Relaxed structures from a DFT study of a free-standing (011) film of 8 cation layers cut from polar orthorhombic (Pca21) Hf0.5Zr0.5O2; polar axis c, Hf and Zr in alternate planes, with 4 H2O taken up on each face per 37 Å² cell

They can include metastable forms, forms that only their symmetry keeps from distorting, and reference structures, such as a clean host or a free molecule. Many lattices were held, and may come from another functional. Learned potentials proposed many of the starting structures, and made any amorphous part.

A film (16 H, 8 Hf, 40 O and 8 Zr atoms), relaxed in r2SCAN+rVV10:
72
Lattice="5.2481 0 0 0.0182 7.1418 0 0 0 34.4" pbc="T T F"
H 2.437 2.561 6.994
O 2.316 2.398 7.933
H 1.489 2.921 8.198
H 4.613 3.232 8.273
H 1.796 0.732 8.359
H 4.657 5.722 8.536
O 0.126 3.631 8.709
O 1.658 6.979 8.738
H 2.595 6.633 8.845
O 4.202 6.396 9.065
H 3.409 1.816 9.526
H 3.553 5.078 10.036
O 3.978 1.694 10.304
Hf 0.218 0.036 10.527
O 1.345 1.758 10.575
Zr 0.179 3.427 10.818
O 3.507 4.441 10.785
O 0.958 5.301 10.866
O 4.035 6.944 12.036
Hf 2.776 1.666 12.183
O 1.372 0.087 12.398
Zr 2.468 5.407 12.419
O 4.474 2.79 12.551
O 1.708 3.393 12.605
O 3.821 5.099 13.949
O 3.253 1.061 14.146
O 1.198 5.388 14.147
Zr 5.07 7.047 14.052
Hf 0.147 3.557 14.267
O 0.692 1.584 14.646
O 4.077 3.335 15.79
O 1.473 3.593 15.917
Hf 2.798 5.202 15.896
Zr 2.471 1.719 15.979
O 4.496 6.491 15.969
O 1.852 6.894 16.407
O 3.767 1.532 17.579
O 1.154 1.787 17.722
Zr 5.072 3.41 17.781
O 3.307 4.665 17.791
Hf 0.128 7.116 17.75
O 0.7 5.158 18.17
O 4.011 6.883 19.304
O 1.352 0.027 19.527
Hf 2.73 1.619 19.488
O 4.446 2.853 19.639
Zr 2.416 5.305 19.591
O 1.769 3.327 19.929
O 3.807 5.099 21.137
Zr 5.051 6.988 21.177
O 1.153 5.359 21.335
O 3.257 1.028 21.373
Hf 0.098 3.504 21.472
O 0.682 1.524 21.8
O 3.903 3.228 22.864
Hf 2.811 5.023 23.038
O 1.396 3.567 23.085
Zr 2.396 1.779 23.19
O 4.542 6.409 23.183
O 1.888 6.815 23.534
H 0.926 6.649 23.645
H 4.32 7.114 23.855
O 3.764 1.291 24.715
H 0.059 1.713 24.916
O 1.057 1.763 25.036
O 3.064 4.838 25.045
H 3.584 4.107 25.39
H 3.399 0.787 25.466
H 1.3 1.015 25.619
H 2.554 6.015 25.988
O 2.282 6.861 26.467
H 2.371 6.687 27.406

A film (16 H, 8 Hf, 40 O and 8 Zr atoms), relaxed in r2SCAN+rVV10:
72
Lattice="5.2481 0 0 0.0182 7.1418 0 0 0 33.5" pbc="T T F"
H 3.437 2.958 6.999
O 2.681 2.379 7.177
H 4.463 6.392 7.273
H 1.737 0.731 7.396
H 1.884 2.933 7.38
H 0.3 4.443 7.518
O 0.26 3.525 7.806
O 1.558 6.99 7.764
H 2.496 6.67 7.952
O 4.106 6.436 8.165
H 3.437 1.865 8.629
H 3.56 5.031 9.065
O 3.987 1.715 9.439
Hf 0.188 0.039 9.637
O 1.341 1.72 9.682
Zr 0.192 3.409 9.914
O 3.529 4.451 9.856
O 0.96 5.306 9.929
O 4.019 6.932 11.132
Hf 2.777 1.657 11.282
O 1.357 0.071 11.502
Zr 2.461 5.397 11.5
O 4.453 2.802 11.667
O 1.693 3.391 11.672
O 3.806 5.1 13.045
O 3.25 1.049 13.246
O 1.19 5.373 13.237
Zr 5.066 7.036 13.156
Hf 0.133 3.552 13.365
O 0.688 1.58 13.737
O 4.066 3.329 14.885
O 1.464 3.585 15.019
Hf 2.787 5.195 14.989
Zr 2.462 1.712 15.075
O 4.49 6.478 15.069
O 1.841 6.887 15.497
O 3.76 1.522 16.673
O 1.147 1.778 16.819
Hf 0.122 7.108 16.849
Zr 5.065 3.403 16.876
O 3.3 4.658 16.886
O 0.694 5.149 17.267
O 4.006 6.875 18.401
O 1.346 0.017 18.624
Hf 2.724 1.61 18.584
O 4.44 2.845 18.734
Zr 2.41 5.295 18.686
O 1.763 3.318 19.026
O 3.801 5.09 20.233
Zr 5.045 6.979 20.275
O 1.147 5.349 20.432
O 3.251 1.02 20.47
Hf 0.092 3.494 20.568
O 0.675 1.514 20.896
O 3.897 3.219 21.96
Hf 2.805 5.014 22.133
O 1.39 3.558 22.18
Zr 2.39 1.77 22.287
O 4.535 6.401 22.28
O 1.882 6.806 22.63
H 0.92 6.641 22.743
H 4.313 7.105 22.953
O 3.757 1.283 23.813
H 0.052 1.705 24.012
O 1.05 1.754 24.131
O 3.057 4.83 24.141
H 3.578 4.1 24.486
H 3.393 0.781 24.566
H 1.292 1.004 24.713
H 2.544 6.006 25.081
O 2.27 6.852 25.561
H 2.331 6.668 26.501

A film (16 H, 8 Hf, 40 O and 8 Zr atoms), relaxed in r2SCAN+rVV10:
72
Lattice="5.2481 0 0 0.0182 7.1418 0 0 0 34" pbc="T T F"
H 3.067 2.682 7.02
O 2.503 2.214 7.642
H 1.703 0.65 7.836
H 4.447 6.178 7.837
H 1.716 2.814 7.867
H 0.581 4.504 8.059
O 1.523 6.919 8.248
O 0.386 3.589 8.291
H 2.467 6.626 8.455
O 4.067 6.439 8.68
H 3.457 1.879 9.071
H 3.578 5.056 9.582
O 4.003 1.74 9.884
Hf 0.187 0.05 10.115
O 1.352 1.723 10.15
Zr 0.203 3.417 10.397
O 3.536 4.448 10.355
O 0.954 5.317 10.427
O 4.008 6.948 11.599
Hf 2.781 1.665 11.748
O 1.347 0.09 11.983
Zr 2.457 5.411 11.983
O 4.464 2.785 12.146
O 1.693 3.396 12.148
O 3.811 5.104 13.517
Zr 5.062 7.048 13.631
O 3.243 1.052 13.72
O 1.192 5.382 13.716
Hf 0.135 3.557 13.843
O 0.683 1.585 14.23
O 4.066 3.336 15.361
O 1.465 3.593 15.495
Hf 2.79 5.201 15.467
O 4.494 6.484 15.545
Zr 2.464 1.718 15.552
O 1.846 6.892 15.98
O 3.765 1.53 17.149
O 1.152 1.787 17.297
Hf 0.126 7.115 17.325
Zr 5.068 3.41 17.352
O 3.302 4.664 17.363
O 0.696 5.156 17.747
O 4.01 6.882 18.878
O 1.351 0.025 19.1
Hf 2.729 1.618 19.062
O 4.447 2.851 19.21
Zr 2.415 5.303 19.165
O 1.771 3.325 19.506
O 3.807 5.097 20.71
Zr 5.051 6.987 20.751
O 3.256 1.026 20.947
O 1.153 5.358 20.909
Hf 0.099 3.502 21.045
O 0.681 1.522 21.373
O 3.903 3.226 22.436
Hf 2.812 5.021 22.611
O 1.396 3.566 22.658
Zr 2.396 1.778 22.764
O 4.542 6.408 22.756
O 1.888 6.812 23.108
H 0.927 6.647 23.22
H 4.32 7.112 23.429
O 3.763 1.29 24.289
H 0.057 1.709 24.489
O 1.055 1.76 24.608
O 3.066 4.834 24.618
H 3.399 0.785 25.04
H 3.586 4.103 24.961
H 1.299 1.013 25.192
H 2.559 6.012 25.561
O 2.288 6.858 26.041
H 2.384 6.686 26.98

A film (16 H, 8 Hf, 40 O and 8 Zr atoms), relaxed in r2SCAN+rVV10:
72
Lattice="5.2481 0 0 0.0182 7.1418 0 0 0 33.3" pbc="T T F"
O 2.939 2.344 7.037
H 4.417 6.69 6.998
H 2.179 2.932 7.149
H 4.518 3.298 7.133
H 1.933 0.767 7.321
O 0.041 3.766 7.53
H 5.044 4.729 7.515
O 1.653 7.016 7.601
H 2.528 6.579 7.769
O 4.262 6.29 7.86
H 3.229 2.109 7.971
H 3.431 4.937 8.862
O 4.081 1.677 9.279
Hf 0.182 0.072 9.417
O 1.386 1.771 9.403
O 3.469 4.394 9.664
O 0.905 5.262 9.74
Zr 0.158 3.348 9.825
O 3.993 6.881 10.919
Hf 2.813 1.633 10.993
O 1.333 0.097 11.247
Zr 2.418 5.387 11.3
O 4.404 2.852 11.518
O 1.658 3.352 11.483
O 3.77 5.101 12.862
Zr 5.028 7.038 12.945
O 3.227 1.045 13.015
O 1.161 5.384 13.024
Hf 0.125 3.558 13.2
O 0.657 1.572 13.552
O 4.062 3.331 14.709
O 1.47 3.583 14.816
Hf 2.778 5.196 14.802
Zr 2.453 1.698 14.856
O 4.471 6.493 14.867
O 1.826 6.886 15.299
O 3.739 1.524 16.476
O 1.131 1.778 16.614
Hf 0.103 7.113 16.647
Zr 5.054 3.4 16.697
O 3.294 4.668 16.698
O 0.683 5.155 17.059
O 3.987 6.879 18.204
O 1.325 0.021 18.426
Hf 2.701 1.611 18.379
O 4.415 2.844 18.544
Zr 2.391 5.3 18.49
O 1.734 3.321 18.814
O 3.781 5.092 20.036
Zr 5.025 6.984 20.076
O 1.126 5.352 20.234
O 3.229 1.022 20.271
Hf 0.073 3.498 20.373
O 0.655 1.519 20.699
O 3.879 3.222 21.765
Hf 2.786 5.018 21.937
O 1.373 3.561 21.982
Zr 2.373 1.773 22.087
O 4.516 6.404 22.082
O 1.862 6.809 22.431
H 0.9 6.644 22.544
H 4.294 7.107 22.756
O 3.735 1.285 23.617
H 0.031 1.708 23.812
O 1.028 1.756 23.93
O 3.038 4.833 23.944
H 3.556 4.101 24.29
H 3.371 0.783 24.369
H 1.269 1.006 24.512
H 2.517 6.008 24.884
O 2.24 6.853 25.363
H 2.294 6.667 26.302

A film (16 H, 8 Hf, 40 O and 8 Zr atoms), relaxed in r2SCAN+rVV10:
72
Lattice="5.2481 0 0 0.0182 7.1418 0 0 0 33.8" pbc="T T F"
H 2.914 1.712 7.012
O 3.005 2.538 7.501
H 4.83 3.161 7.541
H 1.174 3.139 7.707
H 4.467 5.924 7.708
O 0.349 3.619 7.947
H 1.4 5.815 7.987
O 1.593 6.754 8.129
H 2.609 6.754 8.255
H 3.227 2.217 8.427
O 4.132 6.498 8.403
H 3.607 5.11 9.409
O 4.09 1.717 9.779
Hf 0.186 0.106 9.912
O 1.416 1.759 9.868
O 3.502 4.429 10.105
Zr 0.174 3.354 10.322
O 0.873 5.27 10.268
O 4.003 6.898 11.41
Hf 2.827 1.637 11.483
O 1.349 0.108 11.741
Zr 2.436 5.392 11.773
O 4.42 2.861 12.011
O 1.68 3.357 11.95
O 3.784 5.111 13.344
Zr 5.046 7.046 13.432
O 3.247 1.056 13.508
O 1.18 5.388 13.505
Hf 0.138 3.569 13.69
O 0.674 1.584 14.036
O 4.077 3.344 15.196
Zr 2.467 1.709 15.343
O 1.484 3.594 15.304
Hf 2.793 5.207 15.283
O 4.489 6.497 15.352
O 1.841 6.896 15.784
O 3.754 1.534 16.961
O 1.144 1.787 17.1
Hf 0.116 7.123 17.132
Zr 5.068 3.411 17.186
O 3.308 4.678 17.183
O 0.696 5.166 17.546
O 4 6.89 18.689
O 1.338 0.031 18.911
Hf 2.714 1.621 18.865
O 4.427 2.854 19.031
Zr 2.404 5.31 18.973
O 1.745 3.331 19.296
O 3.794 5.101 20.521
Zr 5.037 6.994 20.561
O 1.14 5.362 20.719
O 3.242 1.032 20.756
Hf 0.086 3.508 20.859
O 0.669 1.528 21.184
O 3.892 3.232 22.25
Hf 2.798 5.028 22.42
O 1.386 3.57 22.468
Zr 2.385 1.782 22.574
O 4.529 6.414 22.566
O 1.874 6.818 22.917
H 0.913 6.654 23.029
H 4.307 7.116 23.241
O 3.749 1.292 24.102
H 0.045 1.717 24.298
O 1.042 1.765 24.417
O 3.051 4.844 24.428
H 3.577 4.118 24.773
H 3.384 0.79 24.854
H 1.283 1.015 24.999
H 2.529 6.017 25.368
O 2.25 6.86 25.848
H 2.311 6.677 26.788
